Relaxed crystal structures

NaSrCrF6 (P21/c), relaxed in r2SCAN+U:
{"group": "P2_1/c", "cell": {"a": 5.565, "b": 9.249, "c": 9.599, "beta": 93.35}, "sites": [["Na", "4e", 0.2226, 0.046, 0.3958], ["Sr", "4e", 0.2648, 0.6728, 0.5105], ["Cr", "4e", 0.268, 0.0799, 0.7353], ["F", "4e", 0.0324, 0.0225, 0.862], ["F", "4e", 0.0235, 0.1798, 0.6279], ["F", "4e", 0.1836, 0.5883, 0.1243], ["F", "4e", 0.3552, 0.2383, 0.8516], ["F", "4e", 0.4973, 0.6296, 0.8938], ["F", "4e", 0.4945, 0.0257, 0.1516]]}

Cr3F8 (Pm), relaxed in r2SCAN+U:
{"group": "Pm", "cell": {"a": 5.486, "b": 7.238, "c": 7.654, "beta": 93.62}, "sites": [["Cr", "1a", 0, 0, 0], ["Cr", "1a", 0.4874, 0, 0.0883], ["Cr", "2c", 0.1627, 0.2503, 0.387], ["Cr", "2c", 0.6913, 0.2507, 0.7001], ["F", "1a", 0.1418, 0, 0.4674], ["F", "1a", 0.6552, 0, 0.6202], ["F", "1b", 0.1795, 0.5, 0.3065], ["F", "1b", 0.723, 0.5, 0.7806], ["F", "2c", 0.3792, 0.3077, 0.5849], ["F", "2c", 0.4403, 0.1882, 0.2611], ["F", "2c", 0.5393, 0.1857, 0.9112], ["F", "2c", 0.8706, 0.3082, 0.5015], ["F", "2c", 0.9657, 0.1853, 0.1799], ["F", "2c", 0.9943, 0.1876, 0.8213]]}

Cr4F11 (C2/c), relaxed in r2SCAN+U:
{"group": "C2/c", "cell": {"a": 9.452, "b": 20.439, "c": 5.497, "beta": 130.49}, "sites": [["Cr", "4a", 0, 0, 0], ["Cr", "8f", 0.2506, 0.1303, 0.5033], ["Cr", "4c", 0.25, 0.25, 0], ["F", "4e", 0, 0.1614, 0.25], ["F", "4e", 0, 0.4005, 0.25], ["F", "4e", 0, 0.7815, 0.25], ["F", "8f", 0.1678, 0.0741, 0.1531], ["F", "8f", 0.2016, 0.0586, 0.6599], ["F", "8f", 0.315, 0.1798, 0.8595], ["F", "8f", 0.3106, 0.2, 0.3515]]}

Cr4F11 (C2/c), relaxed in r2SCAN:
{"group": "C2/c", "cell": {"a": 9.357, "b": 20.491, "c": 5.473, "beta": 129.72}, "sites": [["Cr", "4a", 0, 0, 0], ["Cr", "8f", 0.2504, 0.1298, 0.5036], ["Cr", "4c", 0.25, 0.25, 0], ["F", "4e", 0, 0.1605, 0.25], ["F", "4e", 0, 0.4006, 0.25], ["F", "4e", 0, 0.7809, 0.25], ["F", "8f", 0.1717, 0.0723, 0.1619], ["F", "8f", 0.1993, 0.0597, 0.6658], ["F", "8f", 0.3137, 0.181, 0.8522], ["F", "8f", 0.3092, 0.1982, 0.3443]]}

Cr5F13 (P21/m), relaxed in r2SCAN+U:
{"group": "P2_1/m", "cell": {"a": 11.249, "b": 7.444, "c": 5.454, "beta": 102.33}, "sites": [["Cr", "2a", 0, 0, 0], ["Cr", "4f", 0.2209, -0.0002, 0.5955], ["Cr", "4f", 0.4552, 0.0002, 0.2518], ["F", "4f", 0.0776, 0.0454, 0.3433], ["F", "4f", 0.144, 0.0461, 0.8733], ["F", "4f", 0.2987, 0.9491, 0.3293], ["F", "4f", 0.3785, 0.961, 0.8233], ["F", "2e", 0.9564, 0.25, -0.043], ["F", "2e", 0.2593, 0.25, 0.5868], ["F", "2e", 0.8184, 0.25, 0.3862], ["F", "2e", 0.4172, 0.25, 0.2095], ["F", "2e", 0.5084, 0.25, 0.7371]]}

Cr5F13 (C2/m), relaxed in r2SCAN+U:
{"group": "C2/m", "cell": {"a": 22.873, "b": 7.503, "c": 5.41, "beta": 102.06}, "sites": [["Cr", "4e", 0.25, 0.25, 0], ["Cr", "8j", 0.3616, 0.2491, 0.598], ["Cr", "8j", 0.4791, 0.2494, 0.2554], ["F", "8j", 0.2904, 0.2163, 0.3459], ["F", "8j", 0.3217, 0.2892, 0.8742], ["F", "8j", 0.4021, 0.2035, 0.3351], ["F", "8j", 0.4394, 0.282, 0.8235], ["F", "4i", 0.2447, 0.5, 0.0631], ["F", "4i", 0.3593, 0.5, 0.5261], ["F", "4i", 0.3643, 0, 0.6802], ["F", "4i", 0.4649, 0.5, 0.2574], ["F", "4i", 0.4943, 0, 0.241]]}

Cr5F13 (C2/m), relaxed in HSE06:
{"group": "C2/m", "cell": {"a": 23.033, "b": 7.635, "c": 5.545, "beta": 102.13}, "sites": [["Cr", "4e", 0.25, 0.25, 0], ["Cr", "8j", 0.3614, 0.25, 0.5958], ["Cr", "8j", 0.4803, 0.2498, 0.2523], ["F", "8j", 0.2917, 0.248, 0.3384], ["F", "8j", 0.3202, 0.2578, 0.8649], ["F", "8j", 0.4036, 0.2421, 0.3413], ["F", "8j", 0.438, 0.2534, 0.8241], ["F", "4i", 0.248, 0.5, 0.0062], ["F", "4i", 0.3621, 0.5, 0.5897], ["F", "4i", 0.3607, 0, 0.6119], ["F", "4i", 0.4787, 0.5, 0.2434], ["F", "4i", 0.4827, 0, 0.2417]]}

Cr5F13 (C2/m), relaxed in r2SCAN+U:
{"group": "C2/m", "cell": {"a": 7.477, "b": 7.458, "c": 16.746, "beta": 98.61}, "sites": [["Cr", "4e", 0.25, 0.25, 0], ["Cr", "8j", 0.0295, 0.2498, 0.6134], ["Cr", "8j", 0.1112, 0.25, 0.1939], ["F", "4g", 0, 0.197, 0], ["F", "4h", 0, 0.2953, 0.5], ["F", "4i", 0.0259, 0, 0.4068], ["F", "4i", 0.1616, 0, 0.1885], ["F", "4i", 0.3073, 0, 0.0187], ["F", "4i", 0.4148, 0, 0.3673], ["F", "4i", 0.4398, 0, 0.8009], ["F", "8j", 0.0615, 0.2077, 0.7264], ["F", "8j", 0.2177, 0.2092, 0.8864], ["F", "8j", 0.2196, 0.3014, 0.3843]]}

Cr5F13 (P-1), relaxed in r2SCAN+U:
{"group": "P-1", "cell": {"a": 16.784, "b": 5.322, "c": 5.143, "alpha": 90.15, "beta": 85.33, "gamma": 84.17}, "sites": [["Cr", "1a", 0, 0, 0], ["Cr", "1g", 0, 0.5, 0.5], ["Cr", "2i", 0.2207, 0.9666, 0.9458], ["Cr", "2i", 0.221, 0.4645, 0.4443], ["Cr", "2i", 0.4105, 0.1055, 0.0886], ["Cr", "2i", 0.4153, 0.6227, 0.604], ["F", "2i", 0.023, 0.1975, 0.6955], ["F", "2i", 0.9783, 0.3026, 0.2069], ["F", "2i", 0.11, 0.9774, 0.0708], ["F", "2i", 0.1102, 0.4887, 0.3734], ["F", "2i", 0.1982, 0.2715, 0.7527], ["F", "2i", 0.2423, 0.6587, 0.1351], ["F", "2i", 0.2405, 0.1585, 0.2435], ["F", "2i", 0.2056, 0.7709, 0.6449], ["F", "2i", 0.3326, 0.97, 0.8487], ["F", "2i", 0.3323, 0.4146, 0.4902], ["F", "2i", 0.4226, 0.4122, 0.9031], ["F", "2i", 0.3982, 0.8126, 0.2948], ["F", "2i", 0.5024, 0.1731, 0.285]]}
